Relaxed structures from a DFT study of an O vacancy near the interface of amorphous Al2O3 on amorphous InGaZnO4

They can include metastable forms and reference structures, such as a clean host or a free molecule. Learned potentials proposed many of the starting structures, and made any amorphous part.

A periodic cell (Al52Ga20In20O157Zn20, charge +1, net moment 1 μB), relaxed in HSE06:
269
Lattice="11 0 0 0 11 0 0 0 25.6374" pbc="T T T"
O 0.269 9.931 0.187
Ga 8.334 3.704 0.313
O 7.601 9.501 0.291
O 5.589 7.194 0.36
In 2.562 3.988 0.468
Zn 6.889 0.251 0.698
Zn 3.551 0.602 0.675
O 8.93 5.315 1.033
Ga 5.667 5.351 1.025
In 3.569 7.573 1.02
In 10.941 6.15 1.142
O 1.427 7.737 1.051
In 9.444 9.104 1.075
O 5.898 3.31 1.193
O 3.817 5.445 1.242
O 3.356 9.841 1.548
O 3.08 2.273 1.629
O 9.129 2.664 1.631
Zn 0.03 2.893 1.643
O 0.421 0.955 1.72
Zn 1.476 9.706 1.791
O 0.92 4.51 2.168
O 5.804 0.339 2.344
O 9.684 7.52 2.501
O 8.823 10.584 2.499
Ga 5.833 2.162 2.573
O 6.369 5.669 2.795
Zn 8.423 5.805 2.9
O 4.34 7.748 3.014
Ga 10.389 0.311 3.09
Ga 2.868 2.063 3.429
In 4.283 9.918 3.444
Zn 8.887 2.877 3.535
O 0.425 9.729 3.461
O 1.107 6.749 3.659
O 7.189 2.085 3.814
O 4.619 2.71 3.876
Ga 10.772 7.98 3.938
Zn 5.026 4.727 3.957
Ga 1.379 4.909 3.953
O 2.903 0.377 4.088
O 9.299 4.595 4.235
Zn 2.928 7.148 4.218
In 7.397 10.948 4.152
O 1.651 3.043 4.341
In 6.029 7.386 4.295
O 6.031 9.437 4.409
O 10.147 1.479 4.482
O 3.237 5.214 4.544
O 7.901 6.949 5.008
Zn 1.627 10.197 5.015
O 3 8.856 5.092
Ga 5.717 2.45 5.506
O 6.191 4.252 5.494
O 8.766 10.101 5.506
Zn 0.161 2.99 5.676
O 10.64 8.131 5.724
O 6.589 0.924 5.947
O 0.881 4.951 5.866
In 8.256 5.053 5.939
O 5.061 6.875 6.114
In 2.81 4.083 6.371
In 9.799 0.566 6.483
O 4.151 2.362 6.58
In 8.672 8.264 6.575
Zn 0.296 6.574 6.717
O 0.847 10.762 6.713
In 3.87 8.333 6.918
O 9.758 2.623 7.026
Zn 2.749 0.979 7.117
O 1.512 2.575 7.179
O 4.156 10.43 7.286
Zn 5.647 5.439 7.382
O 9.408 6.335 7.36
O 1.749 7.735 7.6
In 6.38 10.848 7.669
O 7.439 4.457 7.761
O 7.075 8.848 7.817
Ga 0.841 9.346 7.921
O 4.01 4.53 8.001
O 8.455 0.446 8.133
In 8.096 2.574 8.477
Ga 4.429 2.749 8.555
O 10.149 9.078 8.637
O 6.096 1.912 8.655
In 0.263 3.032 8.817
Zn 8.566 5.525 8.995
O 4.204 8.359 9.013
O 3.339 1.203 9.123
Ga 3.894 10.259 9.176
O 5.93 6.137 9.279
O 1.989 9.801 9.358
O 10.981 1.109 9.561
O 9.437 3.793 9.612
Zn 2.281 7.632 9.572
In 6.296 8.165 9.645
O 5.698 10.412 9.786
O 1.71 3.903 9.994
In 9.382 10.918 9.956
Ga 10.004 7.907 10.129
Zn 1.675 0.529 10.183
O 8.35 7.056 10.218
O 4.542 3.452 10.369
Ga 4.717 5.31 10.37
O 0.515 6.943 10.379
Zn 6.145 1.263 10.562
O 8.101 1.477 10.59
O 3.233 6.45 10.766
Ga 2.892 3.02 11.18
O 9.768 9.373 11.296
In 1.256 5.354 11.573
In 9.201 2.835 11.687
O 2.2 1.429 11.759
O 5.894 8.495 11.936
O 3.383 9.367 11.905
O 5.458 5.941 12.032
Zn 7.554 6.244 11.95
Ga 4.229 7.529 12.003
O 10.963 3.707 12.143
O 5.274 1.234 12.259
O 8.143 4.495 12.407
Zn 5.003 10.346 12.413
O 2.866 4.268 12.497
O 10.177 1.162 12.84
Ga 1.003 1.295 13.143
Ga 9.804 8.89 13.078
O 8.3 7.722 13.193
Zn 4.357 4.914 13.443
O 0.56 8.25 13.437
Ga 2.288 9.114 13.381
O 3.28 7.327 13.54
O 0.632 5.57 13.649
Ga 5.934 2.056 13.727
Ga 6.69 8.415 13.742
O 7.789 2.184 13.845
Al 0.018 3.971 13.885
O 5.883 3.86 14.037
O 1.528 10.752 13.989
Al 7.784 4.041 14.072
O 6.265 10.168 14.059
O 1.051 2.64 14.379
O 9.495 9.901 14.556
Al 0.682 6.939 14.652
In 9.311 1.028 14.787
O 9.514 3.868 14.84
O 7.48 5.536 15.067
O 5.747 7.576 15.203
O 3.082 9.188 15.157
O 5.323 1.431 15.406
O 4.137 5.667 15.396
Al 3.646 7.469 15.354
O 10.222 7.186 15.59
Al 1.928 10.398 15.736
Al 6.207 10.913 15.654
Al 5.839 5.613 15.834
O 1.982 6.722 15.775
O 3.072 3.379 15.949
Al 8.676 6.431 16.049
Al 9.823 8.923 15.994
O 7.852 0.245 16.223
Al 1.395 2.503 16.154
Al 2.507 5.039 16.2
O 8.202 8.182 16.338
O 2.226 0.973 16.364
O 10.527 1.839 16.41
O 0.428 9.607 16.429
Al 4.582 2.69 16.493
O 0.716 4.234 16.488
Al 9.852 3.535 16.678
O 5.746 4.033 16.811
O 5.539 9.736 16.758
Al 6.503 8.185 16.869
O 8.106 2.758 17.168
O 8.927 5.091 17.206
O 3.977 7.654 17.342
O 6.619 6.358 17.373
Al 7.302 4.246 17.604
Al 7.957 1.127 17.745
O 2.676 10.1 17.701
Al 4.196 9.327 17.82
O 4.254 1.843 18.002
O 2.6 5.228 17.971
Al 0.955 9.503 18.143
Al 2.594 0.98 18.222
O 1.505 2.478 18.174
Al 1.101 4.279 18.489
Al 2.817 6.882 18.457
O 6.524 0.604 18.634
O 10.247 3.418 18.553
O 6.792 8.52 18.64
O 10.193 9.024 18.648
O 1.39 7.88 18.689
O 9.309 0.727 18.812
Al 10.873 1.74 18.778
O 0.858 0.126 18.918
O 0.074 5.682 18.916
Al 7.199 6.832 19.073
Al 9.42 4.963 19.227
O 7.463 4.604 19.32
O 8.904 6.751 19.279
Al 10.633 7.354 19.259
Al 5.06 1.438 19.544
O 4.658 9.543 19.506
Al 6.396 10.052 19.576
Al 9.441 10.205 19.72
O 3.311 0.782 20.005
O 3.539 6.67 20.097
O 1.788 4.196 20.317
O 6.114 6.374 20.397
O 5.91 2.783 20.482
O 7.907 9.918 20.531
O 0.387 1.832 20.552
Al 6.246 4.558 20.733
Al 0.971 0.122 20.778
O 5.707 0.309 20.931
O 2.009 9.605 20.909
O 9.702 4.671 20.977
Al 2.833 5.375 21.047
O 10.856 7.417 21.023
Al 3.774 10.256 20.984
Al 4.848 7.214 21.222
O 10.385 10.349 21.161
Al 1.251 2.983 21.474
O 4.319 4.581 21.668
Al 1.311 8.154 21.724
Al 6.624 1.686 21.782
Al 10.97 5.729 21.804
O 4.129 8.663 21.875
O 1.775 6.387 22.06
O 8.242 2.394 22.221
O 7.135 4.837 22.311
Al 7.642 9.654 22.26
Al 8.819 4.199 22.439
O 2.639 2.448 22.5
O 1.018 0.373 22.581
O 0.477 4.039 22.636
O 3.888 10.99 22.794
Al 4.119 3.307 22.885
O 5.099 6.755 23.04
Al 10.579 10.268 22.956
O 7.157 0.236 23.078
O 5.556 2.268 23.124
O 9.749 5.923 23.122
O 9.09 9.123 23.124
Al 2.469 0.853 23.316
O 0.672 8.805 23.28
Al 6.513 5.846 23.639
Al 4.227 8.264 23.579
Al 5.406 0.098 23.712
Al 8.608 1.67 23.826
Al 9.282 7.46 23.795
O 9.98 0.583 24.191
O 9.304 3.541 24.184
O 7.561 7.187 24.185
Al 0.077 3.958 24.322
O 5.464 9.345 24.263
O 4.048 3.516 24.64
O 2.87 8.147 24.646
O 2.143 0.578 24.98
Al 5.714 2.762 25.045
O 6.527 4.667 24.992
Al 1.051 8.404 24.993
O 7.494 2.053 25.184
O 0.985 5.169 25.198
Al 6.603 8.324 25.162
O 5.222 0.923 25.284
O 0.58 2.61 25.336
O 10.259 7.657 25.262
Al 0.433 0.783 25.492

A periodic cell (Al104Ga40In40O315Zn40, charge +2), relaxed in HSE06:
539
Lattice="11 11 0 -11 11 0 0 0 25.6374" pbc="T T T"
O -3.385 9.493 0.237
O 7.61 9.517 0.156
O 0.256 9.895 0.245
Al -10.14 11.738 0.215
O 0.322 21.013 0.212
Ga -2.714 3.717 0.306
Ga -2.668 14.742 0.321
In 2.691 3.975 0.533
Zn -4.08 11.255 0.602
Zn 6.906 11.265 0.622
In 2.579 14.989 0.555
O -5.257 7.225 0.679
O 5.734 7.251 0.654
Zn 3.521 11.559 0.673
Zn -7.181 11.49 0.773
Ga -5.284 5.336 1.094
O -1.98 5.274 1.054
In -0.021 6.084 1.098
In -7.367 7.536 1.1
In 3.601 7.552 1.083
O 1.394 7.67 1.091
In -1.583 9.055 1.106
Ga -5.264 16.347 1.076
O -1.999 16.328 1.088
O 1.398 18.707 1.117
In -1.585 20.092 1.063
O -5.159 14.227 1.172
O 5.858 14.226 1.181
In -0.04 17.134 1.158
O 3.885 5.443 1.295
O 3.865 16.422 1.331
O -1.939 2.643 1.631
Zn -0.054 2.895 1.61
O -7.665 9.744 1.612
O 3.348 9.803 1.577
O -7.945 13.2 1.61
O 3.058 13.212 1.646
O -1.914 13.677 1.638
Zn -0.005 13.872 1.642
O 0.392 11.938 1.743
Zn 1.469 9.623 1.825
Zn -9.51 9.512 1.931
O 0.594 1.012 1.964
O -5.432 11.324 2.099
O 0.938 4.441 2.174
O 0.933 15.471 2.194
O 5.836 11.284 2.296
O -1.319 7.479 2.523
O 8.886 10.579 2.483
Ga -5.197 13.078 2.55
O -1.314 18.537 2.526
O -2.152 10.501 2.598
Ga 5.824 13.1 2.571
O -4.576 5.572 2.874
Zn -2.529 5.764 2.904
O -4.595 16.565 2.864
Zn -2.533 16.767 2.951
O -6.643 7.7 3.123
O 4.32 7.703 3.08
Ga -0.583 11.276 3.142
Ga 10.428 11.273 3.175
Ga -8.157 12.986 3.412
Ga 2.868 13.008 3.446
Zn -2.149 2.847 3.545
O 0.443 9.679 3.494
In -6.664 9.88 3.473
In 4.304 9.87 3.462
O 0.434 20.69 3.544
Zn -2.165 13.789 3.551
O 1.122 6.687 3.684
O 1.109 17.716 3.725
O -3.842 12.903 3.776
O 7.169 13.031 3.829
O -6.385 13.635 3.88
O 4.619 13.661 3.881
Ga 1.386 4.846 3.955
Ga -0.216 7.917 3.952
Zn -5.967 15.641 3.989
Zn 5.022 15.688 3.995
Ga 1.364 15.863 3.984
Ga -0.241 18.939 3.985
In 7.418 10.904 4.144
O -8.054 11.322 4.128
O 2.93 11.326 4.118
O -1.707 4.547 4.261
Zn 2.922 7.097 4.285
In 6.05 7.319 4.28
In -4.912 7.364 4.325
O -4.857 9.436 4.329
O -1.709 15.493 4.269
Zn 2.942 18.097 4.314
O 1.675 2.982 4.368
O 6.075 9.376 4.377
In -3.424 10.891 4.35
O 1.654 13.985 4.367
O -0.889 1.456 4.534
O -0.904 12.423 4.537
O 3.247 5.159 4.561
O 3.223 16.155 4.578
Zn 1.642 10.139 5.022
O -3.068 17.883 4.998
O -3.071 6.942 5.106
O 3.027 8.815 5.14
Zn -9.326 10.156 5.063
O -7.97 8.817 5.163
O 8.795 10.059 5.495
Ga -5.302 13.351 5.52
Ga 5.713 13.384 5.505
O -4.793 15.144 5.519
O 6.178 15.19 5.538
Zn 0.105 13.876 5.646
Zn 0.141 2.931 5.674
O -0.313 8.061 5.74
O -2.14 10.104 5.771
O -0.354 19.085 5.774
O 0.867 4.868 5.856
O 6.575 11.851 5.947
O 0.838 15.871 5.886
In -2.745 5.018 5.967
O -4.359 11.892 6.041
In -2.745 15.986 5.962
O -5.935 6.833 6.118
O 5.108 6.807 6.119
In 2.796 4.001 6.348
In 2.776 14.984 6.358
In 9.786 11.516 6.533
O -6.872 13.291 6.578
O 4.136 13.28 6.576
In -2.331 19.219 6.572
Zn 0.307 6.481 6.715
In -2.248 8.212 6.716
O -10.154 10.715 6.737
O 0.923 10.692 6.744
Zn 0.293 17.506 6.737
In 3.923 8.265 6.941
In -1.112 11.496 6.859
In -7.094 8.281 6.979
O -1.253 2.578 7.065
Zn -8.261 11.905 7.127
Zn 2.762 11.875 7.118
O -1.275 13.597 7.104
O 1.5 2.517 7.19
O 1.484 13.498 7.183
O -6.817 10.374 7.341
O -1.558 6.229 7.393
O 4.183 10.342 7.367
Zn -5.36 16.36 7.386
Zn 5.63 16.367 7.361
O -1.606 17.291 7.376
O 1.812 7.599 7.581
O 1.743 18.663 7.631
In 6.344 10.808 7.686
O -3.568 4.413 7.791
O -3.955 8.802 7.846
O 7.054 8.802 7.779
In -4.583 10.82 7.776
O -3.564 15.432 7.799
Ga 0.863 9.195 7.857
Ga 0.827 20.277 7.921
O 3.981 4.48 7.998
O 3.977 15.465 7.99
O 8.424 11.397 8.165
O -2.569 11.415 8.416
O -0.84 8.878 8.481
In 8.086 13.543 8.505
Ga -6.627 13.703 8.545
Ga 4.406 13.691 8.535
O 6.076 12.873 8.65
In -2.947 13.572 8.559
O -0.864 20.036 8.644
O -4.958 12.9 8.653
In 0.237 3.005 8.798
In 0.229 14.054 8.777
Zn -2.439 5.48 9.026
O 4.224 8.257 9.041
Zn -2.451 16.532 9.012
O -6.802 8.305 9.082
O 3.349 12.14 9.106
O -7.689 12.163 9.12
O -5.096 6.102 9.248
Ga -7.121 10.203 9.222
O 5.93 6.07 9.3
O 1.949 9.715 9.316
Ga 3.873 10.133 9.285
O -0.076 12.044 9.33
O -9.03 9.747 9.362
O -0.046 1.082 9.542
Zn 2.253 7.519 9.542
O -1.56 3.771 9.65
In 6.322 8.109 9.604
Zn 2.235 18.562 9.594
In -4.696 8.12 9.663
O -1.538 14.846 9.684
O 5.71 10.345 9.84
O -5.342 10.404 9.875
O 1.646 3.902 10.012
In 9.354 10.928 10.006
Zn 1.635 11.532 9.97
Ga -1.032 7.921 10.081
Zn -9.348 11.499 10.131
O 1.605 14.907 10.054
Ga -1.01 18.903 10.15
O -2.681 7.039 10.22
O -2.691 18.078 10.23
Ga 4.689 16.291 10.324
Ga 4.686 5.269 10.363
O 0.479 6.949 10.407
In -1.637 11.193 10.394
O -6.507 14.414 10.387
O 4.496 14.435 10.36
O 0.462 17.889 10.423
Zn 6.13 12.255 10.539
Zn -4.982 12.339 10.563
O 8.075 12.503 10.593
O -3.059 12.742 10.657
O 3.208 6.404 10.788
O 3.183 17.373 10.779
Ga 2.829 3.025 11.193
Ga 2.866 14.019 11.16
O -1.318 9.347 11.27
O -1.256 20.368 11.307
In 1.139 5.314 11.584
O 3.41 9.408 11.582
O 2.131 12.41 11.597
In 1.185 16.299 11.646
In -1.809 2.85 11.72
O -8.828 12.407 11.708
In -1.852 14.016 11.735
Ga 4.249 7.501 11.944
O -7.627 9.329 11.858
O -5.576 5.918 11.998
O 5.418 5.918 12.05
Zn -3.458 6.275 11.967
Ga -6.795 7.499 11.972
O -5.117 8.464 11.977
O 5.888 8.463 11.987
Zn -3.476 17.341 11.989
O 5.216 12.228 12.21
O -0.061 3.69 12.273
Zn -5.993 10.311 12.348
Zn 5.067 10.321 12.282
O -5.755 12.2 12.291
O -2.886 4.524 12.391
O -0.943 11.921 12.364
O 0.03 14.439 12.403
O 2.814 4.263 12.526
O -2.808 15.651 12.52
O 2.784 15.173 12.58
O -0.872 1.076 12.759
Ga 0.788 12.403 12.812
Ga 2.142 9.172 12.909
Ga 0.949 1.248 13.052
Ga -1.276 8.97 13.091
Ga -1.207 19.946 13.103
O -2.722 7.77 13.243
O -2.708 18.776 13.236
O 0.496 8.309 13.333
Ga -8.73 9.087 13.337
Zn 4.401 4.763 13.406
Zn 4.341 15.892 13.391
O 0.529 19.248 13.419
O 3.225 7.69 13.462
O 3.243 18.304 13.5
O 0.565 5.639 13.629
O 0.402 16.566 13.594
O 1.58 10.752 13.672
Ga -4.968 12.964 13.714
Ga 5.926 13.05 13.65
Ga -4.346 8.439 13.78
Ga 6.692 8.464 13.789
O -3.102 13.187 13.776
O 7.776 13.18 13.761
O -9.471 10.731 13.916
Al -3.248 4.051 14.047
O 6.293 10.229 14.021
O -5.071 14.77 14.008
O 5.866 14.847 14.009
Al 0.061 4.005 14.058
O -4.717 10.203 14.095
Al -3.258 15.099 14.132
Al 0.016 14.935 14.187
O 0.975 2.509 14.337
O 0.563 13.158 14.464
Al 0.61 7.034 14.598
O 9.491 9.95 14.587
O -1.444 9.999 14.611
Al 0.603 17.929 14.619
O -1.564 3.795 14.835
In -1.626 12.098 14.835
In 9.345 12.094 14.759
O -3.526 5.575 15.023
O -1.624 14.838 14.977
O -7.917 9.19 15.105
O -3.583 16.622 15.106
O 4.116 5.739 15.209
Al 3.612 7.521 15.221
O -5.289 7.578 15.208
O 5.705 7.669 15.221
Al -7.387 7.466 15.312
O 5.336 12.456 15.347
O 4.115 16.651 15.34
O 3.185 9.368 15.391
Al 1.807 10.505 15.393
O -5.615 12.472 15.414
O -0.798 7.296 15.601
Al 6.286 10.99 15.604
O -0.807 18.232 15.622
O 1.971 6.814 15.656
Al -9.043 10.433 15.659
Al -4.782 10.932 15.705
O 1.949 17.703 15.687
O 3.087 3.425 15.791
Al -5.175 5.666 15.788
O 3.043 14.306 15.774
Al 5.777 5.818 15.869
O 0.729 15.207 15.929
O 0.673 4.28 16.043
Al 2.432 5.063 16.006
Al -2.362 6.518 16.02
Al 2.465 15.988 16.045
Al -1.163 19.984 16.038
Al 1.415 2.53 16.072
Al -1.177 9.016 16.137
Al 1.355 13.455 16.13
Al -2.373 17.517 16.08
O 7.888 11.365 16.212
O -2.842 8.267 16.319
O 0.516 9.693 16.31
O -3.141 11.351 16.25
O 2.174 11.895 16.338
O -8.739 12.01 16.291
O 8.186 8.272 16.369
Al -6.391 13.799 16.401
Al 4.6 13.75 16.38
O 0.455 20.684 16.375
O -0.476 1.882 16.482
O -0.555 12.893 16.643
Al -1.186 3.587 16.655
O 5.611 9.841 16.75
O -5.482 9.737 16.777
Al -1.337 14.55 16.779
O 5.742 15.089 16.764
O -5.315 15.209 16.786
Al -4.513 8.2 16.906
Al 6.535 8.313 17.012
Al 3.942 9.433 16.981
O -2.052 5.178 17.172
O 3.959 7.688 17.196
O 8.091 13.861 17.249
O -4.348 6.376 17.334
O -7.07 7.649 17.271
O -2.139 16.186 17.272
O -3.026 13.871 17.361
O -4.418 17.504 17.441
Al -3.724 4.376 17.608
O -8.275 10.172 17.67
Al -3.815 15.417 17.691
O 2.497 5.248 17.771
Al -6.826 9.297 17.825
Al -3.123 12.178 17.813
Al 7.945 12.208 17.759
O 2.487 16.19 17.82
O 4.261 12.931 17.895
O -6.703 12.985 17.919
O 1.539 2.596 18.035
Al 1.054 9.643 18.03
O 2.854 10.189 18.018
O 1.526 13.588 18.049
Al -8.359 12.075 18.123
Al 0.973 20.606 18.077
Al 2.699 6.923 18.207
Al 2.631 12.042 18.189
Al 2.698 17.863 18.303
O -0.836 9.14 18.409
O -0.669 3.532 18.484
O 1.345 7.982 18.469
O -0.691 14.565 18.531
O 1.366 18.968 18.537
Al -0.115 1.793 18.634
Al 1.149 4.324 18.588
O -4.547 11.536 18.626
O 6.513 11.646 18.631
Al -0.147 12.808 18.643
O -0.82 20.109 18.58
O -4.293 8.495 18.682
Al 1.143 15.313 18.665
O 6.852 8.652 18.756
O -10.115 11.227 18.817
O 0.844 11.22 18.824
O 9.304 11.794 18.803
O -1.713 11.854 18.812
O 0.129 5.775 18.86
O 0.123 16.781 18.88
Al -3.795 6.8 19.12
Al -1.54 5.089 19.163
Al -0.304 7.473 19.2
Al -1.538 16.121 19.225
Al -3.792 17.908 19.22
O -3.527 4.811 19.315
O -2.049 6.885 19.27
Al -0.284 18.471 19.287
Al 5.083 12.624 19.447
O -3.656 15.89 19.387
O -2.05 17.884 19.364
Al -5.883 12.553 19.459
O -6.466 9.369 19.615
Al -1.505 10.302 19.613
Al 6.405 10.168 19.721
Al 9.409 10.255 19.681
O 3.378 6.679 19.833
Al -4.628 9.979 19.764
O -7.661 11.921 19.863
O 3.32 11.986 19.937
O 3.412 17.763 19.926
O 4.85 9.337 20.163
O 1.864 4.211 20.295
O -5.082 6.441 20.306
O 1.865 15.255 20.349
O 0.452 12.923 20.436
O -5.013 13.859 20.44
O 5.882 13.955 20.398
O 0.439 1.899 20.451
O 5.98 6.621 20.517
O -2.996 10.131 20.452
Al 4.58 7.683 20.636
Al -6.178 7.801 20.712
O 7.924 10.117 20.685
Al -10.025 11.201 20.703
Al 0.988 11.2 20.706
Al -4.859 15.704 20.833
Al 6.11 15.721 20.795
O -1.237 4.761 20.893
O 0.108 7.531 20.934
O -8.919 9.775 20.854
O 2.12 9.763 20.871
Al -7.237 10.519 20.913
Al 3.777 10.562 20.942
O -5.422 11.397 20.858
O 5.598 11.528 20.852
O -1.243 15.757 20.943
Al 2.878 5.454 21.015
O -0.535 10.347 21.046
O 0.15 18.484 21.006
Al 2.927 16.504 21.052
O -0.551 21.338 21.061
O -4.825 8.826 21.438
Al 1.287 2.999 21.459
Al 1.292 14.001 21.479
O 4.356 4.639 21.608
Al 0.005 5.83 21.748
O 4.343 15.657 21.677
Al 1.632 8.183 21.771
Al -4.389 12.716 21.793
Al 6.472 12.849 21.777
Al 0.063 16.794 21.825
Al 1.717 19.152 21.767
O 3.567 8.046 22.045
O -7.38 8.209 22.015
O 1.75 6.249 22.103
Al -3.402 9.634 22.092
O 8.124 13.513 22.128
O -2.716 13.376 22.235
O 1.823 17.268 22.181
Al -2.158 4.314 22.343
O -3.84 4.973 22.285
O -3.797 15.886 22.318
Al 8.262 10.334 22.428
Al -2.105 15.211 22.401
O 1 11.477 22.51
O -8.304 13.485 22.5
O 2.674 13.495 22.536
O 0.385 3.927 22.613
O -9.972 11.455 22.581
O 0.406 14.966 22.629
O -7.119 10.944 22.716
O 3.86 10.954 22.741
Al -0.398 10.251 22.849
Al -0.252 21.176 22.834
Al -6.848 14.416 22.902
O -1.256 5.99 23.016
O -1.945 9.094 22.965
O -3.983 11.136 22.95
O 6.878 11.252 23.003
Al 4.081 14.475 22.969
O -1.785 19.983 22.986
O -5.361 13.481 23.091
O 5.562 13.539 23.138
O -1.182 16.922 23.123
O 0.754 8.858 23.267
Al -8.484 11.876 23.323
Al 2.455 11.875 23.305
O 0.882 19.842 23.285
O 9.445 11.385 23.381
Al -6.832 7.928 23.649
Al -4.419 5.793 23.745
O 5.056 6.398 23.693
O -5.973 6.456 23.677
Al 4.143 7.837 23.663
Al -5.619 10.836 23.663
Al 5.316 10.835 23.731
Al 8.559 12.855 23.716
Al -1.722 7.491 23.754
Al -4.38 16.753 23.751
Al -1.692 18.434 23.793
Al -2.281 12.739 23.851
O -1.74 3.561 24.129
O 5.395 9.101 24.127
O -3.407 7.19 24.212
O -5.602 9.15 24.231
O -1 11.53 24.159
O -1.68 14.549 24.206
O -3.384 18.155 24.217
Al 0.073 3.726 24.294
Al 0.107 14.921 24.334
O -6.909 14.512 24.667
O 4.02 14.518 24.733
O 2.834 8.061 24.773
O 2.88 19.075 24.806
Al 1.036 8.405 25.01
O 2.125 11.515 24.954
O -8.618 11.606 25.024
Al -5.252 13.679 24.997
Al 5.678 13.691 25.028
Al 1.098 19.408 25.026
O -4.309 4.634 25.122
O -5.737 11.845 25.108
O 7.485 12.997 25.143
O -4.267 15.616 25.132
O 0.991 4.872 25.237
O -0.716 7.639 25.213
Al 6.583 8.245 25.155
Al -4.419 8.252 25.208
O 5.166 11.83 25.199
O -3.465 12.976 25.17
O 1.003 16.124 25.23
O -0.696 18.715 25.25
O 0.277 2.272 25.266
O 0.552 13.555 25.347
Al 0.422 11.733 25.504
